Relaxed point defects in Mg3Ta4O12F2 (C2/c)

Each is one defect in a periodic cell, named by the atoms that it adds and removes. Nearby atoms may have rearranged, and its site needn't be the most stable one. Unless it was free, the lattice is the bulk crystal's, which may come from another functional.

O in place of one Mg atom (F16Mg23O97Ta32, charge +1, atomic moments summing to 0.9 μB), loosely relaxed in r2SCAN:
168
Lattice="0 -11.4129 0 0.8795 -5.7065 -10.0979 16.5997 2.8532 0.2392" pbc="T T T"
O 6.6 -10.768 -9.996
O 6.605 -5.085 -9.984
O 11.464 -12.079 -9.9
O 11.491 -6.368 -9.89
O 16.028 -11.966 -9.647
O 16.095 -6.305 -9.601
O 16.322 -9.206 -9.502
O 4.302 -14.986 -9.394
O 4.476 -12.121 -9.376
O 4.271 -9.244 -9.388
O 4.455 -6.439 -9.38
O 16.535 -3.613 -9.385
Mg 10.3 -10.548 -9.181
Mg 10.332 -4.829 -9.173
Ta 12.524 -7.608 -9.054
F 8.994 -14.833 -9.034
Ta 12.556 -13.249 -9.04
F 8.975 -9.121 -9.036
Mg 0.768 -10.517 -8.836
Ta 15.137 -10.415 -8.837
O 0.774 -5.682 -8.836
Ta 3.184 -7.736 -8.722
Ta 14.96 -4.874 -8.712
Ta 3.001 -13.267 -8.597
F 9.145 -11.978 -8.395
Ta 5.619 -10.463 -8.377
F 9.16 -6.267 -8.398
Ta 5.579 -4.691 -8.394
Mg 7.832 -13.41 -8.251
Mg 7.811 -7.675 -8.26
O 13.662 -9.269 -8.057
O 1.607 -6.45 -8.056
O 13.681 -3.589 -8.052
O 13.835 -12.135 -8.039
O 13.871 -6.391 -8.046
O 1.816 -12.057 -7.931
O 2.11 -14.816 -7.784
O 2.041 -9.152 -7.829
O 6.652 -9.221 -7.544
O 6.378 -6.32 -7.464
O 6.67 -3.522 -7.53
O 11.533 -13.645 -7.448
O 6.423 -12.008 -7.448
O 11.244 -10.72 -7.382
O 11.539 -7.915 -7.437
O 11.263 -5.008 -7.36
O 15.866 -10.814 -7.079
O 15.885 -5.126 -7.054
O 16.097 -7.901 -6.967
O 4.114 -13.51 -6.859
O 4.237 -10.655 -6.866
O 4.008 -7.766 -6.894
O 4.234 -4.983 -6.866
O 15.96 -2.337 -6.809
Mg 10.096 -12.259 -6.656
Mg 10.1 -6.556 -6.657
F 8.772 -13.684 -6.51
Ta 12.345 -9.562 -6.513
F 8.759 -7.97 -6.521
Ta 12.322 -3.825 -6.471
Ta 14.888 -12.417 -6.301
Mg 0.55 -12.337 -6.315
Ta 14.914 -6.75 -6.215
Ta 2.792 -9.568 -6.072
Ta 2.793 -3.865 -6.094
Mg 17.077 -3.784 -5.96
Ta 5.368 -12.407 -5.854
F 8.928 -10.819 -5.876
Ta 5.356 -6.675 -5.868
F 8.931 -5.122 -5.874
Mg 7.598 -9.401 -5.73
Mg 7.604 -3.704 -5.726
O 13.604 -10.677 -5.493
O 13.458 -7.841 -5.523
O 13.636 -4.99 -5.518
O 13.421 -2.114 -5.508
O 1.592 -10.749 -5.413
O 1.587 -5.071 -5.437
O 1.834 -13.66 -5.306
O 1.816 -7.944 -5.307
O 6.43 -7.869 -5.015
O 6.454 -2.17 -4.999
O 11.02 -12.064 -4.851
O 6.174 -10.772 -4.944
O 11.308 -9.157 -4.927
O 11.031 -6.369 -4.85
O 6.173 -5.078 -4.944
O 11.294 -3.456 -4.9
O 15.874 -9.194 -4.458
O 15.672 -6.314 -4.526
O 15.638 -0.586 -4.545
O 3.86 -9.254 -4.362
O 15.868 -3.522 -4.373
O 4.032 -12.106 -4.34
O 4.016 -6.406 -4.337
O 3.859 -3.557 -4.329
Mg 9.877 -10.525 -4.133
Mg 9.871 -4.835 -4.133
F 8.546 -9.107 -3.992
Ta 12.107 -7.55 -3.985
F 8.545 -3.417 -3.984
Ta 12.11 -1.812 -3.977
Mg 0.345 -10.493 -3.768
Ta 14.68 -10.384 -3.778
Ta 14.635 -4.691 -3.742
Ta 2.578 -7.529 -3.558
Mg 16.911 -1.934 -3.567
Ta 2.621 -1.836 -3.594
Ta 5.148 -10.372 -3.358
F 8.706 -6.266 -3.348
Ta 5.152 -4.694 -3.35
F 8.716 -0.549 -3.341
Mg 7.375 -7.677 -3.201
Mg 7.394 -1.975 -3.201
O 1.389 -12.081 -2.961
O 13.242 -9.262 -2.999
O 13.401 -6.413 -3.006
O 13.224 -3.548 -2.995
O 13.398 -0.696 -2.973
O 1.385 -6.339 -2.878
O 1.62 -9.144 -2.79
O 1.586 -3.46 -2.81
O 6.239 -9.215 -2.481
O 6.227 -3.512 -2.486
O 11.087 -7.931 -2.391
O 5.95 -6.302 -2.408
O 11.083 -2.214 -2.391
O 5.963 -0.601 -2.434
O 10.826 -10.72 -2.32
O 10.805 -5.025 -2.334
O 15.423 -5.102 -2.029
O 15.442 0.613 -2.029
O 15.669 -7.924 -1.898
O 15.667 -2.19 -1.922
O 3.837 -10.672 -1.826
O 3.653 -7.822 -1.842
O 3.801 -4.986 -1.812
O 3.621 -2.135 -1.816
Mg 9.651 -6.555 -1.607
Mg 9.665 -0.843 -1.605
Ta 11.902 -9.529 -1.465
F 8.33 -7.975 -1.462
Ta 11.89 -3.847 -1.478
F 8.329 -2.261 -1.458
Mg 0.177 -0.931 -1.374
Ta 14.467 -1.008 -1.261
Ta 14.465 -6.718 -1.24
Ta 2.343 -3.898 -1.121
Ta 2.37 -9.563 -1.035
Mg 16.707 -3.777 -1.022
Ta 4.934 -0.971 -0.863
Ta 4.914 -6.709 -0.821
F 8.485 -5.118 -0.824
F 8.502 0.586 -0.817
Mg 7.166 -9.413 -0.675
Mg 7.154 -3.696 -0.681
O 1.296 -10.896 -0.529
O 13.022 -7.837 -0.469
O 13.144 -4.952 -0.475
O 13.021 -2.098 -0.469
O 1.162 -5.047 -0.366
O 13.253 0.794 -0.44
O 1.391 -7.959 -0.256
O 1.376 -2.274 -0.28
O 6.013 -7.87 0.046
O 5.993 -2.152 0.028
O 10.88 -9.176 0.13
O 10.835 -3.447 0.115

O in place of one Mg atom (F16Mg23O97Ta32, charge -1, atomic moments summing to 0.9 μB), loosely relaxed in r2SCAN:
168
Lattice="0 -11.4129 0 0.8795 -5.7065 -10.0979 16.5997 2.8532 0.2392" pbc="T T T"
O 6.628 -10.793 -9.974
O 6.624 -5.082 -9.972
O 11.471 -12.084 -9.899
O 11.447 -6.369 -9.912
O 16.411 -11.758 -9.694
O 16.06 -6.395 -9.603
O 16.35 -3.752 -9.592
O 16.304 -9.21 -9.506
O 4.308 -14.981 -9.374
O 15.938 -13.013 -9.427
O 4.485 -12.133 -9.363
O 4.313 -9.298 -9.393
O 4.486 -6.413 -9.367
Mg 10.322 -10.543 -9.181
Mg 10.312 -4.826 -9.185
Ta 12.573 -13.265 -9.063
F 8.99 -14.825 -9.032
F 8.996 -9.123 -9.031
Ta 12.532 -7.536 -9.043
Mg 0.795 -10.508 -8.826
Ta 15.112 -4.75 -8.807
Ta 15.041 -10.263 -8.736
Ta 3.011 -13.27 -8.593
Ta 3.026 -7.534 -8.609
F 9.159 -11.983 -8.394
Ta 5.585 -10.418 -8.393
F 9.15 -6.265 -8.39
Ta 5.581 -4.703 -8.391
Mg 7.806 -13.396 -8.239
Mg 7.807 -7.687 -8.242
O 13.901 -12.09 -8.121
O 13.686 -3.558 -8.074
O 13.663 -9.188 -8.006
O 13.824 -6.434 -8.033
O 1.816 -12.062 -7.931
O 1.868 -6.426 -7.867
O 2.105 -14.803 -7.777
O 2.064 -9.186 -7.824
O 11.555 -13.623 -7.462
O 6.677 -9.237 -7.531
O 11.503 -7.925 -7.456
O 6.677 -3.532 -7.522
O 6.415 -12.023 -7.442
O 11.257 -10.72 -7.375
O 6.401 -6.321 -7.446
O 11.256 -5.005 -7.381
O 15.874 -10.806 -7.096
O 15.876 -5.159 -7.068
O 16.078 -7.944 -6.982
O 4.099 -7.86 -6.856
O 4.11 -13.525 -6.847
O 4.258 -10.694 -6.84
O 4.261 -4.993 -6.84
O 15.968 -2.319 -6.822
Mg 10.106 -12.272 -6.661
Mg 10.096 -6.547 -6.654
F 8.78 -13.692 -6.507
Ta 12.296 -9.532 -6.465
F 8.77 -7.974 -6.505
Ta 12.357 -3.837 -6.517
Mg 0.583 -6.588 -6.356
Ta 14.897 -12.439 -6.31
Mg 0.583 -12.337 -6.304
Ta 14.898 -6.742 -6.292
Ta 2.813 -9.565 -6.09
Ta 2.8 -3.875 -6.1
Ta 5.371 -12.406 -5.861
F 8.936 -10.827 -5.873
Ta 5.354 -6.707 -5.87
F 8.94 -5.118 -5.862
Mg 7.584 -9.415 -5.719
Mg 7.589 -3.714 -5.712
O 13.59 -10.66 -5.513
O 13.425 -7.837 -5.52
O 13.627 -4.984 -5.525
O 13.423 -2.118 -5.526
O 1.6 -10.75 -5.42
O 1.593 -5.042 -5.394
O 1.838 -13.664 -5.291
O 1.837 -7.959 -5.298
O 6.452 -7.872 -4.998
O 6.46 -2.171 -4.995
O 6.184 -10.785 -4.922
O 11.26 -9.164 -4.909
O 6.181 -5.088 -4.922
O 11.311 -3.475 -4.93
O 11.015 -12.09 -4.842
O 11.035 -6.37 -4.844
O 15.641 -6.333 -4.555
O 15.639 -0.595 -4.561
O 15.876 -9.218 -4.462
O 15.913 -3.535 -4.421
O 4.033 -12.126 -4.317
O 3.866 -9.274 -4.338
O 4.027 -6.419 -4.326
O 3.865 -3.567 -4.329
Mg 9.854 -10.553 -4.122
Mg 9.89 -4.829 -4.121
F 8.541 -9.126 -3.979
Ta 12.099 -7.555 -3.964
F 8.555 -3.42 -3.973
Ta 12.11 -1.853 -3.985
Mg 0.377 -10.51 -3.794
Ta 14.679 -10.403 -3.785
Mg 0.349 -4.795 -3.794
Ta 14.691 -4.694 -3.791
Ta 2.586 -7.55 -3.556
Ta 2.605 -1.858 -3.56
Ta 5.142 -10.402 -3.339
F 8.721 -6.269 -3.339
Ta 5.14 -4.706 -3.344
F 8.702 -0.579 -3.345
Mg 7.365 -7.68 -3.191
Mg 7.358 -1.989 -3.187
O 13.223 -9.284 -3.011
O 13.414 -6.455 -2.972
O 13.246 -3.587 -2.996
O 13.389 -0.729 -2.998
O 1.37 -12.104 -2.924
O 1.385 -6.363 -2.877
O 1.621 -9.159 -2.783
O 1.62 -3.469 -2.768
O 6.238 -9.229 -2.477
O 6.229 -3.53 -2.474
O 11.059 -7.953 -2.409
O 5.962 -6.313 -2.397
O 11.091 -2.265 -2.388
O 5.962 -0.612 -2.402
O 10.802 -10.74 -2.333
O 10.844 -5.039 -2.311
O 15.68 -7.894 -1.971
O 15.433 -5.105 -2.049
O 15.419 0.59 -2.044
O 15.663 -2.201 -1.937
O 3.833 -10.688 -1.802
O 3.663 -7.822 -1.835
O 3.813 -4.987 -1.794
O 3.645 -2.135 -1.804
Mg 9.66 -6.569 -1.604
Mg 9.651 -0.862 -1.616
Ta 11.908 -9.58 -1.459
F 8.326 -7.976 -1.454
F 8.33 -2.281 -1.456
Ta 11.934 -3.862 -1.448
Ta 14.478 -6.735 -1.294
Mg 0.129 -6.61 -1.268
Ta 14.463 -1.02 -1.255
Mg 0.16 -0.919 -1.248
Ta 2.367 -9.578 -1.016
Ta 2.365 -3.873 -1.022
Ta 4.914 -6.704 -0.813
F 8.504 -5.117 -0.824
Ta 4.918 -0.991 -0.819
F 8.488 0.587 -0.827
Mg 7.144 -9.415 -0.669
Mg 7.144 -3.715 -0.667
O 12.963 -7.843 -0.553
O 1.253 -10.841 -0.491
O 13.005 -2.15 -0.475
O 13.15 0.677 -0.471
O 1.156 -5.058 -0.356
O 13.232 -5.008 -0.412
O 1.405 -7.939 -0.256
O 1.4 -2.277 -0.254
O 6.012 -7.877 0.05
O 6.016 -2.163 0.045
O 10.864 -9.172 0.121
O 10.891 -3.48 0.142

O in place of one Mg atom (F16Mg23O97Ta32, charge -3, atomic moments summing to 0.9 μB), loosely relaxed in r2SCAN:
168
Lattice="0 -11.4129 0 0.8795 -5.7065 -10.0979 16.5997 2.8532 0.2392" pbc="T T T"
O 6.608 -10.766 -9.985
O 6.6 -5.087 -9.975
O 11.402 -12.077 -9.878
O 11.465 -6.368 -9.898
O 16.087 -11.878 -9.635
O 16.099 -6.192 -9.612
O 16.293 -9.134 -9.492
O 4.302 -14.973 -9.376
O 4.473 -12.111 -9.378
O 4.267 -9.266 -9.394
O 4.415 -6.431 -9.386
Mg 10.319 -10.515 -9.18
Mg 10.331 -4.829 -9.173
F 8.982 -14.827 -9.032
Ta 12.526 -13.243 -9.036
F 8.971 -9.11 -9.038
Ta 12.576 -7.525 -9.019
O 0.883 -7.125 -8.969
Ta 15.336 -4.449 -8.872
Ta 15.133 -10.384 -8.85
Ta 2.807 -7.496 -8.662
Ta 2.997 -13.255 -8.594
Mg 17.355 -7.61 -8.602
F 9.132 -11.958 -8.378
Ta 5.548 -10.387 -8.412
F 9.148 -6.263 -8.383
Ta 5.565 -4.709 -8.394
Mg 7.798 -13.384 -8.242
Mg 7.796 -7.677 -8.249
O 13.823 -12.122 -8.059
O 13.655 -9.253 -8.062
O 13.702 -3.554 -8.079
O 13.83 -6.411 -8.039
O 1.813 -12.032 -7.949
O 2.079 -14.776 -7.786
O 2.058 -9.168 -7.831
O 6.394 -12.004 -7.459
O 6.658 -9.229 -7.536
O 11.512 -7.919 -7.452
O 6.385 -6.33 -7.466
O 2.125 -6.163 -7.522
O 6.676 -3.536 -7.54
O 11.518 -13.645 -7.443
O 11.242 -10.709 -7.368
O 11.264 -5.009 -7.368
O 15.857 -10.788 -7.086
O 16.11 -7.858 -6.985
O 15.809 -5.035 -7.005
O 4.107 -13.518 -6.869
O 4.049 -7.839 -6.886
O 15.979 -2.307 -6.914
O 4.249 -10.679 -6.845
O 4.294 -4.964 -6.812
Mg 10.114 -12.266 -6.654
Mg 10.123 -6.561 -6.649
F 8.763 -13.681 -6.512
Ta 12.352 -9.532 -6.512
F 8.76 -7.972 -6.511
Ta 12.4 -3.852 -6.524
Ta 14.91 -12.425 -6.336
Mg 0.554 -12.31 -6.343
Ta 14.9 -6.655 -6.338
Ta 2.827 -9.534 -6.081
Ta 2.747 -3.923 -6.124
Mg 17.126 -3.707 -6.041
Ta 5.358 -12.408 -5.879
F 8.934 -10.825 -5.863
Ta 5.315 -6.726 -5.904
F 8.942 -5.12 -5.872
Mg 7.578 -9.42 -5.725
Mg 7.585 -3.721 -5.722
O 13.601 -10.667 -5.506
O 13.453 -7.818 -5.538
O 13.592 -4.991 -5.475
O 13.441 -2.115 -5.538
O 1.618 -10.738 -5.442
O 1.844 -13.665 -5.331
O 1.818 -7.951 -5.276
O 1.525 -4.999 -5.304
O 6.425 -7.881 -5.018
O 6.458 -2.168 -5.011
O 6.18 -10.786 -4.925
O 11.312 -9.162 -4.927
O 6.188 -5.109 -4.936
O 11.323 -3.462 -4.939
O 11.025 -12.088 -4.84
O 11.044 -6.372 -4.838
O 15.645 -6.318 -4.563
O 15.627 -0.603 -4.561
O 15.898 -9.228 -4.495
O 3.864 -3.588 -4.38
O 15.868 -3.55 -4.354
O 4.032 -12.127 -4.337
O 3.869 -9.271 -4.342
O 4.011 -6.419 -4.338
Mg 9.906 -10.521 -4.127
Mg 9.91 -4.824 -4.139
F 8.541 -9.119 -3.992
Ta 12.149 -7.543 -3.971
F 8.557 -3.412 -3.989
Ta 12.127 -1.86 -3.995
Mg 0.369 -10.496 -3.839
Ta 14.688 -10.384 -3.794
Ta 14.678 -4.761 -3.698
Ta 2.59 -1.872 -3.592
Ta 2.568 -7.536 -3.538
Mg 16.877 -1.941 -3.506
F 8.709 -6.266 -3.354
Ta 5.141 -4.699 -3.379
Ta 5.145 -10.421 -3.333
F 8.709 -0.554 -3.341
Mg 7.357 -7.677 -3.21
Mg 7.361 -1.968 -3.196
O 13.245 -9.273 -2.991
O 13.229 -3.579 -2.993
O 13.399 -0.706 -2.984
O 1.391 -12.098 -2.946
O 13.428 -6.475 -2.939
O 1.634 -9.157 -2.784
O 1.363 -6.369 -2.839
O 1.631 -3.492 -2.813
O 6.236 -9.233 -2.482
O 6.24 -3.532 -2.503
O 11.048 -7.964 -2.441
O 5.961 -6.316 -2.412
O 11.087 -2.225 -2.408
O 5.945 -0.607 -2.391
O 10.816 -10.726 -2.316
O 10.804 -5.023 -2.321
O 15.751 -7.867 -2.064
O 15.416 -5.153 -1.977
O 15.437 0.629 -2.049
O 3.694 -2.161 -1.875
O 15.637 -2.159 -1.879
O 3.821 -10.682 -1.803
O 3.661 -7.814 -1.829
O 3.829 -4.996 -1.822
Mg 9.667 -6.566 -1.618
Mg 9.679 -0.857 -1.609
F 8.317 -7.974 -1.468
F 8.321 -2.262 -1.462
Ta 11.902 -9.545 -1.434
Ta 11.902 -3.852 -1.449
Ta 14.43 -0.953 -1.235
Ta 14.521 -6.892 -1.134
Ta 2.362 -3.886 -1.057
Ta 2.355 -9.568 -1.012
Mg 16.673 -3.775 -0.995
Mg 16.697 2.022 -0.984
Ta 4.916 -6.686 -0.826
F 8.477 -5.11 -0.828
Ta 4.855 -1.003 -0.808
F 8.487 0.584 -0.816
Mg 7.141 -9.418 -0.669
Mg 7.133 -3.698 -0.682
O 12.824 -7.749 -0.562
O 1.265 -10.84 -0.456
O 13.012 -2.099 -0.481
O 1.139 -5.042 -0.359
O 13.141 -4.96 -0.448
O 1.497 -2.253 -0.448
O 13.196 0.766 -0.44
O 1.394 -7.937 -0.254
O 6.014 -7.861 0.041
O 5.989 -2.16 0.041
O 10.833 -9.173 0.134
O 14.947 -8.763 0.125
O 10.853 -3.441 0.119

O in place of one Ta atom (F16Mg24O97Ta31, charge +1, atomic moments summing to 1.7 μB), loosely relaxed in r2SCAN:
168
Lattice="0 -11.4129 0 0.8795 -5.7065 -10.0979 16.5997 2.8532 0.2392" pbc="T T T"
O 6.608 -10.817 -9.971
O 11.478 -12.087 -9.912
O 11.473 -6.382 -9.91
O 6.74 -4.977 -9.778
O 16.09 -12.016 -9.609
O 16.088 -6.305 -9.614
O 16.306 -9.208 -9.5
O 16.323 -3.514 -9.496
O 4.261 -14.862 -9.444
O 4.447 -12.156 -9.381
O 4.286 -9.317 -9.382
O 4.407 -6.494 -9.425
Mg 10.355 -10.537 -9.2
Mg 10.342 -4.84 -9.183
F 9.051 -14.767 -9.076
F 9 -9.148 -9.063
Ta 12.56 -13.262 -9.042
Ta 12.563 -7.553 -9.041
Ta 15.109 -10.398 -8.83
Ta 15.108 -4.693 -8.828
Mg 17.347 -13.363 -8.597
Ta 2.974 -13.233 -8.638
Mg 17.345 -7.645 -8.587
Ta 3.02 -7.541 -8.599
O 6.192 -4.746 -8.549
Mg 7.85 -13.319 -8.353
F 9.167 -11.946 -8.396
Ta 5.567 -10.438 -8.389
F 9.169 -6.277 -8.401
Mg 7.882 -7.755 -8.268
O 13.675 -9.28 -8.061
O 13.844 -6.417 -8.051
O 13.677 -3.565 -8.059
O 13.844 -12.131 -8.045
O 2.099 -14.895 -7.89
O 1.782 -12.063 -7.912
O 1.811 -6.36 -7.926
O 6.726 -3.801 -7.878
O 2.046 -9.181 -7.81
O 11.518 -13.648 -7.457
O 6.36 -12.101 -7.467
O 6.689 -9.297 -7.533
O 11.531 -7.943 -7.459
O 11.248 -10.738 -7.373
O 11.255 -5.025 -7.376
O 6.583 -6.511 -7.329
O 15.874 -10.811 -7.089
O 15.867 -5.099 -7.089
O 16.09 -7.897 -6.972
O 16.103 -2.187 -6.976
O 4.077 -7.878 -6.866
O 4.045 -13.565 -6.849
O 4.24 -10.722 -6.828
Mg 10.086 -12.293 -6.658
Mg 10.11 -6.573 -6.657
F 8.636 -13.752 -6.604
O 4.144 -5.125 -6.613
Ta 12.338 -9.56 -6.517
F 8.8 -8.023 -6.512
Ta 12.346 -3.85 -6.516
Ta 14.888 -12.418 -6.301
Ta 14.888 -6.712 -6.301
Ta 2.799 -9.577 -6.076
Mg 17.117 -9.454 -6.069
Ta 2.829 -3.863 -6.119
Mg 17.129 -3.758 -6.078
Ta 5.325 -12.422 -5.858
F 8.906 -10.867 -5.865
Ta 5.328 -6.666 -5.942
F 8.94 -5.114 -5.868
Mg 7.589 -9.422 -5.714
Mg 7.609 -3.749 -5.615
O 13.626 -10.696 -5.526
O 13.459 -7.84 -5.537
O 13.623 -4.985 -5.522
O 13.454 -2.128 -5.539
O 1.586 -10.745 -5.394
O 1.549 -4.993 -5.424
O 1.795 -13.639 -5.297
O 1.843 -7.932 -5.306
O 6.431 -7.846 -5.005
O 6.428 -2.209 -5.033
O 11.013 -12.098 -4.858
O 6.161 -10.815 -4.904
O 11.311 -9.175 -4.928
O 11.038 -6.378 -4.856
O 6.156 -5.055 -4.94
O 11.308 -3.461 -4.933
O 15.652 -6.306 -4.565
O 15.644 -0.602 -4.561
O 15.885 -3.514 -4.453
O 15.877 -9.217 -4.443
O 4.022 -12.155 -4.286
O 3.842 -9.302 -4.31
O 3.814 -3.569 -4.323
O 4.045 -6.449 -4.241
Mg 9.878 -10.544 -4.141
Mg 9.919 -4.819 -4.134
F 8.54 -9.122 -3.989
Ta 12.126 -7.554 -3.995
F 8.564 -3.395 -3.955
Ta 12.121 -1.843 -3.992
Ta 14.666 -10.4 -3.779
Ta 14.674 -4.691 -3.78
Ta 2.588 -7.54 -3.56
Ta 2.545 -1.86 -3.578
Mg 16.906 -7.659 -3.546
Mg 16.905 -1.939 -3.548
F 8.717 -6.233 -3.368
Ta 5.152 -10.413 -3.31
Ta 5.103 -4.704 -3.345
F 8.687 -0.556 -3.34
Mg 7.385 -7.649 -3.236
Mg 7.339 -1.955 -3.17
O 13.239 -9.275 -3.01
O 13.414 -6.425 -3.001
O 13.243 -3.56 -3.016
O 13.401 -0.709 -2.998
O 1.389 -12.065 -2.852
O 1.382 -6.354 -2.894
O 1.581 -9.164 -2.799
O 1.594 -3.463 -2.761
O 6.241 -9.214 -2.476
O 6.2 -3.526 -2.485
O 11.096 -7.937 -2.407
O 5.953 -6.31 -2.401
O 11.092 -2.23 -2.407
O 10.804 -10.726 -2.333
O 10.835 -5.014 -2.338
O 5.931 -0.569 -2.313
O 15.429 -5.102 -2.04
O 15.431 0.605 -2.04
O 15.675 -7.898 -1.908
O 15.659 -2.189 -1.929
O 3.612 -7.868 -1.782
O 3.793 -5.005 -1.782
O 3.639 -2.188 -1.811
O 3.825 -10.686 -1.715
Mg 9.696 -6.53 -1.635
Mg 9.662 -0.862 -1.616
Ta 11.901 -9.558 -1.471
F 8.354 -7.92 -1.502
Ta 11.92 -3.841 -1.466
F 8.306 -2.262 -1.454
Ta 14.454 -6.719 -1.251
Ta 14.453 -1.007 -1.254
Ta 2.312 -9.574 -1.073
Ta 2.328 -3.894 -1.013
Mg 16.675 -3.76 -1.035
Mg 16.697 1.925 -1.014
Ta 4.901 -6.703 -0.842
F 8.498 -5.123 -0.835
Ta 4.78 -1.054 -0.786
F 8.479 0.59 -0.819
Mg 7.269 -9.315 -0.725
Mg 7.149 -3.712 -0.687
O 13.02 -7.84 -0.484
O 13.19 -4.987 -0.476
O 13.019 -2.13 -0.489
O 13.186 0.72 -0.476
O 1.164 -10.755 -0.327
O 1.324 -7.942 -0.271
O 1.139 -5.083 -0.341
O 1.366 -2.287 -0.24
O 6 -7.89 0.021
O 10.875 -9.174 0.118
O 10.878 -3.465 0.116
O 5.987 -2.135 0.06

O in place of one Ta atom (F16Mg24O97Ta31, charge -1, atomic moments summing to 1.7 μB), loosely relaxed in r2SCAN:
168
Lattice="0 -11.4129 0 0.8795 -5.7065 -10.0979 16.5997 2.8532 0.2392" pbc="T T T"
O 6.608 -10.791 -9.976
O 11.478 -12.093 -9.922
O 11.475 -6.385 -9.918
O 6.756 -4.945 -9.808
O 16.08 -12.02 -9.616
O 16.09 -6.312 -9.614
O 4.18 -14.806 -9.47
O 16.291 -9.203 -9.514
O 16.314 -3.51 -9.508
O 4.447 -12.088 -9.375
O 4.281 -9.29 -9.37
O 4.419 -6.497 -9.41
Mg 10.344 -10.55 -9.205
Mg 10.331 -4.846 -9.194
F 9.094 -14.75 -9.105
Ta 12.563 -13.269 -9.051
F 9.016 -9.144 -9.065
Ta 12.568 -7.556 -9.049
Mg 0.788 -16.215 -8.831
Mg 0.798 -10.538 -8.819
Ta 15.117 -10.402 -8.836
Ta 15.123 -4.697 -8.831
Ta 3.03 -13.314 -8.673
Ta 3.018 -7.536 -8.61
O 6.215 -4.69 -8.539
F 9.162 -11.964 -8.403
Ta 5.563 -10.442 -8.399
F 9.173 -6.297 -8.4
Mg 7.827 -13.356 -8.343
Mg 7.875 -7.775 -8.235
O 13.837 -12.137 -8.053
O 13.671 -9.284 -8.071
O 13.848 -6.429 -8.053
O 13.675 -3.574 -8.07
O 1.814 -12.108 -7.945
O 1.794 -6.376 -7.922
O 2.017 -14.88 -7.813
O 2.041 -9.186 -7.817
O 6.834 -3.766 -7.83
O 11.52 -13.653 -7.468
O 6.367 -12.097 -7.467
O 6.715 -9.33 -7.536
O 11.537 -7.945 -7.466
O 11.247 -10.743 -7.381
O 11.257 -5.031 -7.387
O 15.862 -10.808 -7.093
O 6.65 -6.629 -7.129
O 15.868 -5.101 -7.089
O 16.102 -7.907 -6.979
O 16.089 -2.199 -6.987
O 4.051 -7.868 -6.871
O 4.051 -13.56 -6.83
O 4.252 -10.707 -6.822
Mg 10.074 -12.301 -6.665
Mg 10.106 -6.582 -6.661
F 8.667 -13.746 -6.594
O 4.165 -5.078 -6.648
Ta 12.34 -9.566 -6.525
F 8.848 -8.068 -6.499
Ta 12.346 -3.853 -6.526
Ta 14.901 -12.422 -6.311
Mg 0.588 -12.323 -6.328
Ta 14.907 -6.721 -6.307
Mg 0.57 -6.602 -6.301
Ta 2.802 -9.573 -6.081
Ta 2.811 -3.875 -6.102
Ta 5.322 -12.427 -5.872
F 8.911 -10.868 -5.868
Ta 5.202 -6.574 -5.935
F 8.95 -5.123 -5.884
Mg 7.564 -9.438 -5.714
Mg 7.555 -3.785 -5.698
O 13.624 -10.689 -5.527
O 13.462 -7.841 -5.546
O 13.621 -4.988 -5.531
O 13.454 -2.129 -5.547
O 1.598 -10.754 -5.4
O 1.562 -5.014 -5.397
O 1.807 -13.638 -5.267
O 1.828 -7.955 -5.302
O 6.407 -7.832 -5.035
O 6.432 -2.212 -5.047
O 11.019 -12.095 -4.868
O 6.174 -10.819 -4.901
O 11.312 -9.176 -4.938
O 11.042 -6.376 -4.862
O 6.157 -5.058 -4.891
O 11.31 -3.46 -4.944
O 15.653 -6.31 -4.567
O 15.645 -0.601 -4.567
O 15.894 -9.211 -4.458
O 15.874 -3.509 -4.462
O 4.036 -12.145 -4.28
O 3.864 -9.3 -4.333
O 3.826 -3.563 -4.297
O 4.027 -6.462 -4.225
Mg 9.899 -4.812 -4.152
Mg 9.872 -10.539 -4.15
F 8.535 -9.116 -3.997
Ta 12.13 -7.557 -4.005
F 8.545 -3.407 -4.001
Ta 12.127 -1.84 -4.001
Mg 0.373 -10.497 -3.767
Ta 14.691 -10.391 -3.79
Mg 0.344 -4.789 -3.788
Ta 14.677 -4.694 -3.791
Ta 2.575 -1.858 -3.561
Ta 2.546 -7.574 -3.53
F 8.724 -6.24 -3.377
F 8.7 -0.568 -3.354
Ta 5.143 -10.416 -3.315
Ta 5.112 -4.7 -3.325
Mg 7.36 -7.627 -3.233
Mg 7.331 -1.968 -3.195
O 13.244 -9.275 -3.023
O 13.406 -6.426 -3.008
O 13.239 -3.563 -3.028
O 13.401 -0.71 -3.005
O 1.39 -12.075 -2.86
O 1.355 -6.355 -2.885
O 1.616 -9.161 -2.768
O 1.601 -3.454 -2.746
O 6.243 -9.196 -2.509
O 6.205 -3.51 -2.469
O 11.098 -7.939 -2.418
O 5.954 -6.299 -2.378
O 11.092 -2.229 -2.419
O 10.809 -10.728 -2.344
O 10.827 -5.011 -2.35
O 5.959 -0.563 -2.31
O 15.416 -5.098 -2.048
O 15.433 0.612 -2.045
O 15.662 -7.901 -1.936
O 15.653 -2.186 -1.945
O 3.628 -7.835 -1.816
O 3.786 -4.991 -1.768
O 3.658 -2.156 -1.783
O 3.845 -10.692 -1.734
Mg 9.687 -6.537 -1.644
Mg 9.657 -0.863 -1.627
Ta 11.909 -9.559 -1.482
F 8.36 -7.938 -1.52
Ta 11.916 -3.841 -1.477
F 8.321 -2.273 -1.471
Ta 14.463 -6.718 -1.262
Ta 14.463 -0.999 -1.258
Mg 0.134 -0.894 -1.252
Ta 2.342 -3.878 -1.006
Mg 16.691 -3.756 -1.037
Ta 2.389 -9.563 -0.941
Ta 4.886 -6.713 -0.823
F 8.5 -5.118 -0.842
Ta 4.817 -1.005 -0.757
F 8.49 0.592 -0.835
Mg 7.232 -9.325 -0.723
Mg 7.131 -3.705 -0.679
O 13.019 -7.838 -0.498
O 13.181 -4.985 -0.484
O 13.018 -2.127 -0.501
O 13.187 0.721 -0.482
O 1.129 -5.058 -0.36
O 1.144 -10.764 -0.332
O 1.28 -7.922 -0.281
O 1.359 -2.273 -0.242
O 6.038 -7.855 0.007
O 10.883 -9.182 0.105
O 10.878 -3.467 0.107
O 6.008 -2.116 0.082
